Relaxed point defects in Al2MgLiSbTe3 (Cm)

Each is one defect in a periodic cell, named by the atoms that it adds and removes. Nearby atoms may have rearranged, and its site needn't be the most stable one. Unless it was free, the lattice is the bulk crystal's, which may come from another functional.

Li in place of one Te atom (Al12Li7Mg6Sb6Te17, charge -1), relaxed in r2SCAN+rVV10:
48
Lattice="6.0182 -6.5317 7.7355 6.0182 6.5317 7.7355 -8.5432 -6.5317 7.6224" pbc="T T T"
Mg -0.618 -2.192 3.888
Te -0.038 -4.429 5.428
Te 0.279 -0.102 5.397
Li 2.699 -4.437 5.766
Li 2.898 -0.024 5.901
Te -3.774 -4.231 7.27
Te 3.493 -2.286 7.287
Te 3.468 2.175 7.401
Al -1.174 -4.392 7.797
Al 6.08 -2.245 7.841
Al 6.062 2.058 7.872
Sb -0.506 -6.609 9.11
Sb 6.76 -4.475 9.146
Sb -0.57 -2.165 9.09
Sb 6.767 4.26 9.178
Sb 6.677 -0.096 9.265
Al -5.195 -4.422 9.472
Al 2.047 -2.245 9.465
Al 2.103 -6.594 9.552
Al 1.998 2.174 9.587
Te -4.559 -6.613 10.912
Te 2.545 -0.085 11.033
Te 2.61 -8.686 11.132
Te 2.629 -4.423 11.064
Mg -2.118 -2.352 11.459
Mg -1.816 -6.684 11.581
Mg 5.43 -4.53 11.62
Mg 5.282 -0.085 11.647
Li 0.811 -2.688 12.526
Te -1.267 -0.182 13.044
Te -1.245 -4.457 13.131
Te 5.989 -2.28 13.147
Te -1.114 -8.821 13.186
Li 8.702 -2.232 13.591
Li 1.439 0.094 13.633
Li 1.676 -8.165 14.058
Li 2.13 -5.137 14.634
Te 2.225 -2.308 14.985
Te 9.505 -0.05 15.062
Al 4.493 -6.624 15.18
Al -2.449 -0.119 15.41
Al 4.869 -2.29 15.511
Al 0.847 -6.666 16.635
Sb 5.442 -4.522 16.793
Al 0.826 -2.287 17.244
Te 1.222 -8.744 18.604
Te 1.377 -4.486 18.582
Mg 4.117 -4.412 19.262

Li in place of one Sb atom (Al12Li7Mg6Sb5Te18, charge +2), relaxed in r2SCAN+rVV10:
48
Lattice="6.0182 -6.5317 7.7355 6.0182 6.5317 7.7355 -8.5432 -6.5317 7.6224" pbc="T T T"
Mg -0.955 -2.164 3.765
Te -0.15 0.021 5.246
Te 0.102 -4.253 5.344
Li 2.465 -0.048 5.616
Li 2.797 -4.225 5.659
Te 3.553 2.168 7.092
Te 3.664 -2.109 7.239
Te -3.259 -4.534 7.423
Al -1.245 -0.11 7.614
Al -0.542 -4.584 7.898
Sb 6.782 -0.015 9.047
Al 1.706 -6.046 9.07
Sb 6.988 -4.464 9.147
Sb -0.379 -2.164 9.059
Sb 6.706 4.367 9.187
Al 2.078 2.338 9.295
Al -4.933 -4.424 9.423
Al 2.194 -1.904 9.481
Te 2.336 -8.43 10.633
Te 2.668 -4.163 10.822
Te -4.379 -6.658 10.886
Te 2.686 0.286 10.922
Li -1.539 -6.674 11.027
Mg 5.402 -4.274 11.447
Mg -1.877 -2.158 11.45
Mg 5.417 0.128 11.527
Te -1.34 -4.496 12.901
Te -1.177 -8.684 13.006
Te 6.024 -2.103 13.11
Te -1.182 -0.032 13.072
Li 1.397 -4.478 13.32
Li 1.644 -8.975 13.455
Li 8.777 -2.088 13.507
Li 1.542 0.154 13.51
Mg -3.146 -6.621 13.598
Te 2.205 -6.641 14.809
Te 2.026 -2.22 14.818
Te 9.51 0.143 14.876
Al 4.517 -2.758 15.071
Al -2.251 -8.864 15.425
Al -2.368 -4.271 15.353
Al -2.467 -0.008 15.365
Sb 5.457 -4.456 16.791
Al 0.864 -6.592 17.032
Al 0.795 -2.25 17.16
Te 1.407 -4.427 18.525
Te 1.394 -8.702 18.595
Mg 4.094 -4.396 19.279

Li in place of one Sb atom (Al12Li7Mg6Sb5Te18, charge +4), loosely relaxed in r2SCAN+rVV10:
48
Lattice="6.0182 -6.5317 7.7355 6.0182 6.5317 7.7355 -8.5432 -6.5317 7.6224" pbc="T T T"
Mg -0.61 -2.206 3.853
Te 0.061 -4.404 5.412
Te -0.114 0.004 5.417
Li 2.516 -0.007 5.681
Li 2.763 -4.306 5.836
Te 3.673 -2.134 7.131
Te 3.668 2.124 7.134
Te -3.818 -4.387 7.245
Al -1.354 -3.652 7.372
Al -1.189 0.005 7.805
Li -2.816 -6.556 8.684
Sb 6.791 0.001 9.102
Sb 6.802 -4.407 9.209
Sb -0.438 -2.133 9.22
Sb 6.807 4.405 9.193
Al 2.214 -2.126 9.295
Al 2.213 2.13 9.299
Al 2.907 -6.532 9.561
Al -5.19 -4.293 9.554
Te 2.653 0 10.849
Te 2.639 -8.74 10.881
Te -4.45 -6.539 10.87
Te 2.635 -4.32 10.877
Mg 5.341 0.007 11.482
Mg 5.4 -4.314 11.598
Mg -1.948 -2.194 11.628
Te -1.207 -8.632 13.032
Te -1.22 -4.433 13.014
Te -1.109 0.005 13.045
Te 6.086 -2.112 13.148
Mg -2.986 -6.538 13.368
Li 1.554 -0.01 13.359
Li 1.45 -8.63 13.472
Li 1.438 -4.465 13.461
Li 8.786 -2.237 13.572
Te 9.659 -0.003 14.887
Te 2.276 -6.541 14.985
Te 2.188 -2.175 14.971
Al 4.663 -2.879 15.097
Al -2.257 -8.806 15.416
Al -2.259 -4.263 15.403
Al -2.284 0.003 15.352
Sb 5.58 -4.384 16.953
Al 0.842 -6.535 17.151
Al 0.827 -2.251 17.287
Te 1.374 -8.663 18.687
Te 1.377 -4.407 18.689
Mg 4.074 -4.327 19.364

Li in place of one Sb atom (Al12Li7Mg6Sb5Te18, charge -2), loosely relaxed in r2SCAN+rVV10:
48
Lattice="6.0182 -6.5317 7.7355 6.0182 6.5317 7.7355 -8.5432 -6.5317 7.6224" pbc="T T T"
Mg -0.714 -2.147 3.711
Te -0.078 -4.342 5.218
Te -0.095 -0.008 5.351
Li 2.611 -4.494 5.774
Li 2.591 -0.055 5.864
Te -3.945 -4.314 7.11
Te 3.42 -2.281 7.214
Te 3.478 2.077 7.298
Al -1.311 -4.671 7.539
Al -1.2 0.032 7.752
Al -0.947 -6.931 8.74
Sb -0.593 -2.351 8.954
Sb 6.746 -0.101 9.061
Sb 6.786 4.263 9.06
Al 1.731 -6.884 9.164
Sb 6.653 -4.436 9.164
Al -5.276 -4.405 9.35
Al 2.038 -2.33 9.44
Al 2.043 1.957 9.53
Li -0.078 -4.853 10.288
Te 2.6 -4.538 10.84
Te 2.585 -8.846 10.895
Te -4.828 -6.528 10.951
Te 2.668 -0.236 10.973
Mg -2.041 -6.793 11.307
Mg -1.933 -2.278 11.456
Mg 5.457 -0.151 11.548
Mg 5.368 -4.19 11.702
Te -1.357 -8.854 13.024
Te -1.254 -4.522 12.965
Te -1.198 -0.141 13.041
Te 5.972 -2.095 13.323
Li 1.356 -8.635 13.413
Li 8.641 -2.311 13.493
Li 1.584 -4.083 13.587
Li 1.512 -0.17 13.606
Te 2.214 -6.475 14.916
Te 9.521 -0.139 14.907
Al -2.471 -4.453 15.337
Te 2.648 -2.002 15.293
Al -2.476 -0.09 15.346
Al -2.523 -8.824 15.353
Sb 5.541 -4.296 16.744
Al 0.805 -6.563 17.11
Al 0.86 -2.179 17.117
Te 1.34 -8.768 18.574
Te 1.36 -4.429 18.63
Mg 4.175 -4.531 19.133

Li in place of one Sb atom (Al12Li7Mg6Sb5Te18, charge -4), relaxed in r2SCAN+rVV10:
48
Lattice="6.0182 -6.5317 7.7355 6.0182 6.5317 7.7355 -8.5432 -6.5317 7.6224" pbc="T T T"
Mg -0.766 -2.285 3.857
Te -0.08 0.002 5.336
Te 0.007 -4.369 5.487
Li 2.759 -4.372 5.882
Li 2.637 0.001 5.859
Te -3.713 -4.349 7.342
Te 3.445 -2.147 7.358
Te 3.446 2.15 7.358
Al -1.184 0.004 7.75
Al -1.104 -4.947 8.351
Sb -0.537 -2.24 9.023
Sb 6.756 -0.002 9.104
Sb 6.707 -4.364 9.158
Sb 6.708 4.357 9.157
Al -5.232 -4.379 9.41
Al 0.554 -6.525 9.552
Al 2.037 -2.175 9.619
Al 2.042 2.176 9.623
Te 2.571 -8.794 11.037
Te -4.685 -6.529 10.96
Mg -1.759 -6.533 10.985
Te 2.567 -4.263 11.036
Te 2.69 -0.001 11.033
Mg -1.844 -2.16 11.478
Mg 5.248 -4.248 11.588
Mg 5.454 0.002 11.602
Te -1.354 -8.651 13.007
Te -1.35 -4.414 13.002
Te -1.155 0 13.078
Te 6.018 -2.16 13.215
Li 1.394 -8.818 13.519
Li 1.394 -4.241 13.52
Li 8.773 -2.162 13.613
Li 1.548 0 13.633
Li 6.815 -0.002 14.624
Te 2.208 -6.53 14.938
Te 2.309 -2.178 15.081
Te 9.525 -0.001 15.065
Al -2.512 -0.004 15.34
Al -2.481 -8.728 15.361
Al -2.479 -4.343 15.358
Al 4.918 -1.582 16.094
Sb 5.486 -4.286 16.764
Al 0.823 -6.53 17.148
Al 0.787 -2.151 17.146
Te 1.375 -8.703 18.65
Te 1.375 -4.357 18.651
Mg 4.174 -4.372 19.216

Li in place of one Sb atom (Al12Li7Mg6Sb5Te18, charge +1, atomic moments summing to 0.3 μB), relaxed in r2SCAN+rVV10:
48
Lattice="6.0182 -6.5317 7.7355 6.0182 6.5317 7.7355 -8.5432 -6.5317 7.6224" pbc="T T T"
Mg -0.951 -2.224 3.764
Te -0.152 -0.024 5.22
Te 0.069 -4.317 5.363
Li 2.467 -0.024 5.595
Li 2.774 -4.256 5.669
Te 3.562 2.162 7.115
Te 3.642 -2.103 7.215
Te -3.341 -4.495 7.381
Al -8.476 -6.543 7.638
Al -1.235 -0.103 7.601
Al -0.607 -4.69 7.913
Sb -0.411 -2.216 9.03
Sb 6.792 -0.018 9.031
Al 1.728 -6.086 9.085
Sb 6.929 -4.438 9.167
Sb 6.721 4.356 9.188
Al 2.04 2.274 9.322
Al -4.985 -4.397 9.401
Al 2.164 -1.952 9.47
Te 2.349 -8.472 10.64
Li -1.501 -6.707 10.849
Te 2.67 -4.178 10.833
Te -4.395 -6.622 10.861
Te 2.7 0.219 10.921
Mg -1.857 -2.167 11.444
Mg 5.384 -4.245 11.533
Mg 5.454 0.038 11.535
Te -1.31 -4.507 12.889
Te -1.214 -8.694 12.961
Te -1.189 -0.03 13.069
Te 6.02 -2.111 13.182
Li 1.594 -8.949 13.428
Li 1.442 -4.442 13.367
Mg -3.144 -6.608 13.537
Li 8.752 -2.098 13.503
Li 1.53 0.089 13.53
Te 2.206 -6.644 14.81
Te 2.106 -2.235 14.848
Te 9.529 0.119 14.88
Al -2.354 -4.276 15.338
Al -2.272 -8.855 15.392
Al 4.676 -2.162 15.474
Sb 5.447 -4.429 16.705
Al 0.874 -6.574 17.036
Al 0.82 -2.229 17.112
Te 1.404 -4.408 18.53
Te 1.404 -8.695 18.595
Mg 4.136 -4.424 19.194

Li in place of one Sb atom (Al12Li7Mg6Sb5Te18, charge +3, atomic moments summing to 0.3 μB), relaxed in r2SCAN+rVV10:
48
Lattice="6.0182 -6.5317 7.7355 6.0182 6.5317 7.7355 -8.5432 -6.5317 7.6224" pbc="T T T"
Mg -0.679 -2.196 3.833
Te 0.075 -4.396 5.396
Te -0.119 0.001 5.422
Li 2.511 -0.006 5.707
Li 2.771 -4.326 5.879
Te 3.652 -2.121 7.143
Te 3.649 2.112 7.144
Te -3.824 -4.386 7.243
Al -1.346 -3.666 7.358
Al -1.202 -0.001 7.799
Li -2.831 -6.543 8.695
Sb 6.781 -0.002 9.106
Sb 6.772 -4.417 9.184
Sb -0.444 -2.141 9.201
Sb 6.774 4.417 9.176
Al 2.213 -2.143 9.339
Al 2.211 2.14 9.339
Al -5.222 -4.285 9.535
Al 3.539 -6.532 9.77
Te 2.623 -8.806 10.884
Te -4.494 -6.536 10.867
Te 2.625 -4.26 10.887
Te 2.639 -0.001 10.857
Mg 5.326 0.002 11.493
Mg 5.34 -4.329 11.576
Mg -1.948 -2.201 11.602
Te -1.212 -8.641 13.031
Te -1.222 -4.426 13.026
Te -1.11 0.004 13.016
Te 6.103 -2.126 13.132
Mg -2.976 -6.537 13.313
Li 1.467 -8.642 13.424
Li 1.458 -4.445 13.42
Li 1.539 -0.006 13.351
Li 8.798 -2.213 13.615
Te 9.613 -0.001 14.922
Te 2.251 -6.539 14.977
Te 2.184 -2.163 14.972
Al 4.669 -2.868 15.083
Al -2.36 0.002 15.296
Al -2.282 -8.802 15.412
Al -2.284 -4.267 15.409
Sb 5.571 -4.387 16.93
Al 0.83 -6.534 17.154
Al 0.794 -2.255 17.269
Te 1.36 -8.668 18.69
Te 1.356 -4.399 18.692
Mg 4.068 -4.326 19.333

Li in place of one Sb atom (Al12Li7Mg6Sb5Te18, charge -1, atomic moments summing to 0.3 μB), relaxed in r2SCAN+rVV10:
48
Lattice="6.0182 -6.5317 7.7355 6.0182 6.5317 7.7355 -8.5432 -6.5317 7.6224" pbc="T T T"
Mg -0.673 -2.145 3.731
Te -0.084 -4.319 5.296
Te -0.076 0.035 5.353
Li 2.62 -4.496 5.797
Li 2.618 -0.05 5.839
Te -3.999 -4.321 7.112
Te 3.418 -2.275 7.201
Te 3.474 2.072 7.288
Al -1.405 -4.647 7.569
Al -1.203 0.039 7.743
Al 6.061 6.471 7.798
Sb -0.604 -2.349 8.97
Sb 6.786 4.24 9.047
Sb 6.745 -0.087 9.071
Al 1.787 -6.97 9.216
Sb 6.621 -4.375 9.228
Al -5.304 -4.363 9.366
Al 2.038 -2.347 9.426
Al 2.056 1.93 9.529
Li -0.058 -4.889 10.188
Te 2.595 -4.551 10.843
Te 2.618 -8.899 10.929
Te -4.803 -6.531 10.898
Te 2.664 -0.261 10.98
Mg -2.066 -6.822 11.27
Mg -1.932 -2.245 11.478
Mg 5.444 -0.078 11.565
Mg 5.315 -4.125 11.804
Te -1.257 -4.553 12.887
Te -1.339 -8.835 13.004
Te -1.226 -0.12 13.101
Li 1.37 -8.621 13.415
Li 1.553 -4.125 13.537
Li 8.704 -2.281 13.528
Te 6.012 -1.954 13.471
Li 1.482 -0.185 13.599
Te 2.217 -6.474 14.917
Te 9.521 -0.125 14.95
Al -2.53 -8.795 15.349
Al -2.472 -4.469 15.301
Te 2.624 -2.049 15.256
Al 5.182 -0.613 16.029
Sb 5.542 -4.305 16.783
Al 0.81 -6.55 17.112
Al 0.854 -2.209 17.106
Te 1.337 -8.745 18.593
Te 1.353 -4.422 18.641
Mg 4.159 -4.539 19.164

Li in place of one Sb atom (Al12Li7Mg6Sb5Te18, charge -3, atomic moments summing to 0.4 μB), loosely relaxed in r2SCAN+rVV10:
48
Lattice="6.0182 -6.5317 7.7355 6.0182 6.5317 7.7355 -8.5432 -6.5317 7.6224" pbc="T T T"
Mg -0.8 -2.219 3.825
Te -0.049 -0.002 5.359
Te -0.029 -4.347 5.457
Li 2.758 -4.356 5.877
Li 2.675 -0.006 5.861
Te -3.685 -4.39 7.355
Te 3.453 -2.157 7.368
Te 3.442 2.159 7.352
Al -1.197 0.002 7.755
Al -1.049 -5.037 8.114
Sb -0.55 -2.3 9.06
Sb 6.751 -0.005 9.131
Sb 6.703 4.349 9.145
Sb 6.725 -4.375 9.168
Al -5.21 -4.399 9.437
Al 0.829 -6.432 9.567
Al 2.034 -2.186 9.611
Al 2.02 2.204 9.595
Te 2.507 -8.705 10.991
Mg -1.66 -6.611 11.036
Te -4.609 -6.544 10.961
Te 2.554 -4.312 11.029
Te 2.636 0.014 11.028
Mg -1.879 -2.192 11.509
Mg 5.267 -4.272 11.605
Mg 5.406 -0.006 11.593
Te -1.322 -8.685 13.047
Te -1.343 -4.449 13.002
Te -1.185 -0.016 13.077
Te 5.935 -2.137 13.267
Li 1.417 -8.835 13.532
Li 1.39 -4.267 13.536
Li 8.738 -2.167 13.617
Li 1.503 -0.008 13.625
Li 6.9 0.013 14.53
Te 2.201 -6.546 14.956
Te 2.286 -2.172 15.084
Te 9.492 0.005 15.101
Al -2.476 -8.728 15.394
Al -2.485 -4.365 15.365
Al -2.518 -0.007 15.351
Al 4.808 -1.363 16.04
Sb 5.466 -4.222 16.769
Al 0.816 -6.535 17.168
Al 0.78 -2.149 17.169
Te 1.349 -8.713 18.666
Te 1.362 -4.359 18.661
Mg 4.16 -4.373 19.227

Mg in place of one Te atom (Al12Li6Mg7Sb6Te17, charge +4), loosely relaxed in r2SCAN+rVV10:
48
Lattice="6.0182 -6.5317 7.7355 6.0182 6.5317 7.7355 -8.5432 -6.5317 7.6224" pbc="T T T"
Mg -0.756 -2.139 3.96
Li -4.93 -3.97 4.792
Te 0.071 -4.28 5.452
Li 2.968 -0.001 5.784
Li 2.73 -4.296 5.957
Te -3.724 -3.957 7.275
Te 3.64 -2.133 7.258
Te 3.645 2.13 7.261
Al -8.341 -6.53 7.716
Al -1.158 -4.327 7.751
Al -0.928 0.002 8.039
Sb -0.513 -6.53 9.083
Al 2.129 -6.534 9.159
Sb -0.428 -2.229 9.23
Sb 6.749 -0.001 9.208
Sb 6.763 -4.375 9.277
Sb 6.771 4.375 9.27
Al -5.182 -4.307 9.414
Al 2.198 -2.09 9.41
Al 2.202 2.086 9.411
Te 2.609 -8.684 10.766
Te -4.652 -6.53 10.827
Te 2.606 -4.384 10.762
Te 2.683 -0.002 11.078
Mg -1.981 -6.529 11.496
Mg 5.253 -4.406 11.704
Mg -1.857 -2.142 11.667
Mg 5.422 -0.002 11.716
Li 1.085 -2.535 12.522
Mg 1.261 -6.524 12.569
Te -0.987 -8.603 13.13
Te -0.982 -4.456 13.13
Te 6.092 -2.256 13.179
Te -0.911 0.006 13.197
Te 4.262 -6.543 13.366
Li 8.749 -2.244 13.691
Li 1.819 0.002 14.125
Te 9.69 -0.003 14.832
Te 2.297 -2.576 15.008
Al -2.314 -8.744 15.475
Al -2.309 -4.322 15.473
Al 4.863 -2.2 15.478
Sb 5.598 -4.296 16.955
Al 0.842 -2.223 17.148
Al 0.551 -6.529 17.855
Te 1.451 -8.767 18.809
Te 1.452 -4.291 18.811
Mg 4.168 -4.384 19.392

Mg in place of one Te atom (Al12Li6Mg7Sb6Te17, charge -2), loosely relaxed in r2SCAN+rVV10:
48
Lattice="6.0182 -6.5317 7.7355 6.0182 6.5317 7.7355 -8.5432 -6.5317 7.6224" pbc="T T T"
Mg 2.437 0.013 3.349
Mg -0.573 -2.175 3.749
Te 0.081 -4.349 5.342
Te -0.046 -0.004 5.445
Li 2.769 -4.421 5.863
Li 2.564 -0.012 6.272
Te -3.773 -4.215 7.092
Te 3.502 -2.268 7.375
Te 3.487 2.247 7.374
Al -1.213 -4.365 7.636
Al -8.312 -6.525 7.765
Sb -0.652 -6.544 9.083
Sb -0.565 -2.201 9.089
Sb 6.693 0.006 9.102
Sb 7.072 -4.342 9.183
Sb 7.063 4.351 9.172
Al 2.005 -6.543 9.47
Al 2.044 -2.218 9.53
Al 2.042 2.2 9.533
Al -4.652 -4.441 9.651
Te 2.626 -8.678 11.018
Mg -2.996 -6.514 10.959
Te 2.625 -4.402 11.017
Te 2.596 -0.009 10.989
Mg 5.441 -4.36 11.488
Mg -1.922 -2.146 11.566
Mg 5.362 -0.003 11.554
Te -1.556 -8.516 12.873
Te -1.561 -4.532 12.87
Te 6.106 -2.187 13.077
Te -1.151 0.013 13.114
Li 1.18 -8.623 13.431
Li 1.175 -4.448 13.428
Li 8.793 -2.129 13.6
Li 1.544 0.003 13.616
Te 2.249 -2.323 14.802
Te 2.091 -6.532 14.977
Te 9.633 -0.007 15.108
Al -2.387 -8.751 15.356
Al -2.399 -4.305 15.354
Al 4.807 -2.186 15.366
Al 4.689 -6.539 15.498
Sb 5.452 -4.345 16.825
Al 0.745 -6.516 17.2
Al 1.355 -2.056 17.35
Te 1.375 -8.575 18.702
Te 1.362 -4.447 18.693
Mg 4.084 -4.367 19.298

Mg in place of one Te atom (Al12Li6Mg7Sb6Te17, charge -4), loosely relaxed in r2SCAN+rVV10:
48
Lattice="6.0182 -6.5317 7.7355 6.0182 6.5317 7.7355 -8.5432 -6.5317 7.6224" pbc="T T T"
Al -0.002 0.003 0.068
Te -3.407 -2.631 3.374
Mg -0.64 -2.247 3.824
Te -0.002 -0.002 5.324
Te 0.056 -4.409 5.444
Li 2.687 -0.001 5.782
Li 2.776 -4.467 5.899
Te 3.43 2.169 7.235
Te -3.756 -4.349 7.293
Te 3.419 -2.162 7.256
Al -1.096 -4.396 7.825
Al 6.004 -2.072 7.852
Al 6.007 2.075 7.851
Sb -0.575 -2.122 9.044
Sb 6.739 -4.326 9.114
Sb 6.745 4.333 9.111
Sb -0.328 -6.532 9.223
Sb 6.928 0.002 9.165
Al 2.03 2.028 9.448
Al -5.208 -4.306 9.495
Al 2.019 -2.035 9.464
Al 2.302 -6.531 10.209
Te -4.68 -6.521 10.907
Te 2.603 -0.002 10.985
Te 2.602 -3.898 11.136
Mg -2.023 -2.179 11.441
Mg -1.926 -6.531 11.491
Mg 5.392 -0.005 11.483
Mg 5.371 -4.288 11.563
Mg 3.028 -6.549 12.98
Te -1.407 -8.726 13.075
Te -1.414 -4.332 13.07
Te -1.325 0.001 13.061
Te 6.084 -2.128 13.18
Li 1.236 -8.776 13.56
Li 1.222 -4.33 13.596
Li 8.816 -2.053 13.59
Li 1.405 -0.029 13.553
Te 2.271 -2.224 15.053
Te 9.434 -0.003 15.356
Al 4.172 -6.533 15.575
Al 4.937 -2.143 15.566
Al 1.499 -6.458 16.144
Sb 5.452 -4.417 16.784
Al 0.811 -2.214 17.25
Te 1.316 -8.643 18.518
Te 1.297 -4.37 18.6
Mg 3.995 -4.348 19.18

Mg in place of one Te atom (Al12Li6Mg7Sb6Te17, charge +1, atomic moments summing to 0.3 μB), relaxed in r2SCAN+rVV10:
48
Lattice="6.0182 -6.5317 7.7355 6.0182 6.5317 7.7355 -8.5432 -6.5317 7.6224" pbc="T T T"
Mg -0.798 -1.695 3.987
Te -0.174 -4.155 5.296
Li 2.536 -4.407 5.763
Mg 1.715 -0.004 6.049
Te 3.347 -2.183 7.242
Te 3.349 2.178 7.247
Te -3.931 -4.373 7.268
Al -0.882 -0.003 7.464
Al -1.304 -4.311 7.668
Al 5.985 -6.532 7.757
Al 6.009 -2.256 7.832
Al 6.008 2.254 7.833
Sb -0.621 -6.535 8.941
Sb -0.614 -2.157 9.051
Sb 6.748 -0.002 9.073
Sb 6.595 -4.406 9.238
Sb 6.595 4.406 9.238
Al 1.968 -6.533 9.465
Al -5.34 -4.339 9.459
Al 1.974 -2.196 9.518
Al 1.971 2.193 9.521
Te 2.61 -0.001 10.939
Te 2.515 -8.682 10.968
Te 2.525 -4.384 10.965
Te -4.907 -6.532 11.091
Mg -1.997 -6.532 11.328
Mg -2.028 -2.134 11.475
Mg 5.373 -0.005 11.566
Mg 5.227 -4.842 11.726
Te -1.456 -8.686 13.038
Te -1.458 -4.378 13.039
Te 5.848 -2.381 13.036
Te -1.321 -0.001 13.073
Li 1.298 -8.708 13.515
Li 1.299 -4.358 13.509
Li 8.56 -2.133 13.5
Li 1.385 -0.004 13.493
Li -3.535 -6.531 13.908
Te 2.401 -6.531 14.774
Te 2.087 -2.164 15.007
Te 9.401 -0.003 15
Al 4.714 -2.23 15.407
Sb 5.401 -4.384 16.789
Al 0.884 -6.532 16.946
Al 0.677 -2.196 17.197
Te 1.252 -8.652 18.583
Te 1.252 -4.412 18.585
Mg 3.988 -4.399 19.213

Mg in place of one Te atom (Al12Li6Mg7Sb6Te17, charge +3, atomic moments summing to 0.3 μB), loosely relaxed in r2SCAN+rVV10:
48
Lattice="6.0182 -6.5317 7.7355 6.0182 6.5317 7.7355 -8.5432 -6.5317 7.6224" pbc="T T T"
Mg -0.752 -2.159 3.946
Li -4.945 -3.953 4.745
Te 0.082 -4.291 5.454
Li 2.868 0.004 5.775
Li 2.739 -4.325 5.97
Te 3.617 -2.12 7.223
Te 3.63 2.128 7.219
Te -3.727 -3.986 7.264
Al -8.379 -6.533 7.723
Al -1.149 -4.316 7.759
Al -0.741 0.009 8.011
Sb -0.538 -6.529 9.084
Sb -0.406 -2.226 9.244
Sb 6.722 -0.006 9.188
Sb 6.759 -4.369 9.261
Sb 6.766 4.366 9.256
Al 2.091 -6.528 9.354
Al -5.184 -4.317 9.406
Al 2.235 -2.085 9.431
Al 2.249 2.086 9.428
Te 2.592 -8.724 10.827
Te -4.662 -6.528 10.844
Te 2.595 -4.333 10.824
Te 2.685 -0.001 11.06
Mg -1.965 -6.534 11.503
Mg 5.262 -4.388 11.688
Mg -1.868 -2.157 11.654
Mg 5.412 -0.002 11.715
Li 1.072 -2.56 12.476
Mg 1.35 -6.528 12.583
Te -1.025 -8.633 13.124
Te -1.005 -4.443 13.128
Te 6.101 -2.247 13.181
Te -0.961 -0.002 13.193
Te 4.447 -6.542 13.35
Li 8.756 -2.205 13.701
Li 1.798 0.002 14.043
Te 2.296 -2.544 14.999
Te 9.624 0 14.968
Al -2.35 -8.751 15.446
Al -2.338 -4.322 15.447
Al 4.875 -2.205 15.488
Sb 5.629 -4.286 16.975
Al 0.84 -2.212 17.142
Al 0.547 -6.532 17.794
Te 1.437 -8.759 18.794
Te 1.435 -4.303 18.797
Mg 4.153 -4.385 19.379

Mg in place of one Te atom (Al12Li6Mg7Sb6Te17, charge -1, atomic moments summing to 0.3 μB), loosely relaxed in r2SCAN+rVV10:
48
Lattice="6.0182 -6.5317 7.7355 6.0182 6.5317 7.7355 -8.5432 -6.5317 7.6224" pbc="T T T"
Mg 2.44 0.015 3.215
Mg -0.624 -2.218 3.74
Te 0.041 -0.006 5.339
Te 0.065 -4.354 5.354
Li 2.755 -4.427 5.863
Li 2.618 -0.018 6.297
Te -3.785 -4.227 7.161
Te 3.522 -2.28 7.376
Te 3.495 2.255 7.361
Al -1.212 -4.359 7.651
Al -1.235 -0.006 7.712
Al -8.361 -6.534 7.753
Sb -0.685 -6.538 9.105
Sb -0.535 -2.186 9.067
Sb 6.756 -0.003 9.09
Sb 7.032 -4.348 9.176
Sb 6.999 4.327 9.151
Al 1.97 -6.536 9.522
Al 2.064 -2.204 9.537
Al 2.06 2.193 9.535
Al -4.717 -4.385 9.669
Te 2.598 -8.693 11.03
Mg -2.988 -6.5 11.013
Te 2.6 -4.379 11.032
Te 2.62 -0.004 11.005
Mg 5.397 -4.321 11.48
Mg -1.897 -2.133 11.549
Mg 5.394 -0.002 11.54
Te -1.557 -8.529 12.866
Te -1.543 -4.52 12.864
Te 6.079 -2.181 13.091
Te -1.166 0.013 13.128
Li 1.176 -8.646 13.461
Li 1.183 -4.416 13.467
Li 8.771 -2.113 13.601
Li 1.529 0.004 13.635
Te 2.183 -6.533 14.924
Te 2.23 -2.297 14.893
Te 9.576 -0.003 15.145
Al -2.382 -8.744 15.347
Al -2.407 -4.336 15.335
Al 4.804 -2.184 15.389
Sb 5.478 -4.357 16.804
Al 0.818 -6.517 17.142
Al 1.24 -2.119 17.375
Te 1.388 -8.558 18.702
Te 1.378 -4.464 18.69
Mg 4.109 -4.382 19.281

Mg in place of one Sb atom (Al12Li6Mg7Sb5Te18, charge +1), relaxed in r2SCAN+rVV10:
48
Lattice="6.0182 -6.5317 7.7355 6.0182 6.5317 7.7355 -8.5432 -6.5317 7.6224" pbc="T T T"
Mg -0.903 -2.193 3.862
Te 0 -0.059 5.361
Te -0.072 -4.362 5.509
Li 2.665 -4.227 5.745
Li 2.689 0 5.844
Te 3.445 2.215 7.213
Te -3.673 -4.191 7.33
Te 3.44 -2.119 7.337
Al -1.201 -0.16 7.687
Al 6.018 -2.251 7.833
Al 6.023 2.082 7.762
Al -0.037 -4.823 8.131
Mg -2.745 -6.445 8.529
Sb -0.476 -2.32 9.146
Sb 6.731 -0.064 9.15
Al 2.061 -6.059 9.177
Sb 6.687 -4.406 9.224
Sb 6.619 4.247 9.186
Al -5.284 -4.205 9.341
Al 2.048 2.318 9.417
Al 2.108 -1.98 9.601
Te 2.387 -8.397 10.711
Te -4.664 -6.567 10.756
Te 2.73 -4.17 11.013
Te 2.693 0.23 10.997
Mg -1.955 -2.265 11.516
Mg 5.432 0.006 11.637
Mg -2.047 -6.761 11.74
Mg 5.423 -4.273 11.732
Te -1.303 -4.489 13.022
Te -1.259 -8.917 13.133
Te -1.184 -0.155 13.115
Te 6.018 -2.096 13.349
Li 1.456 -8.677 13.357
Li 1.399 -4.453 13.405
Li 1.443 0.244 13.493
Li 8.733 -2.074 13.625
Te 2.221 -6.554 14.935
Te 2.101 -2.181 14.873
Te 9.643 0.137 14.852
Al -2.415 -0.059 15.425
Al 4.725 -2.233 15.634
Sb 5.448 -4.484 16.859
Al 0.801 -6.562 17.128
Al 0.684 -2.307 17.1
Te 1.354 -4.386 18.606
Te 1.307 -8.677 18.691
Mg 4.074 -4.549 19.298
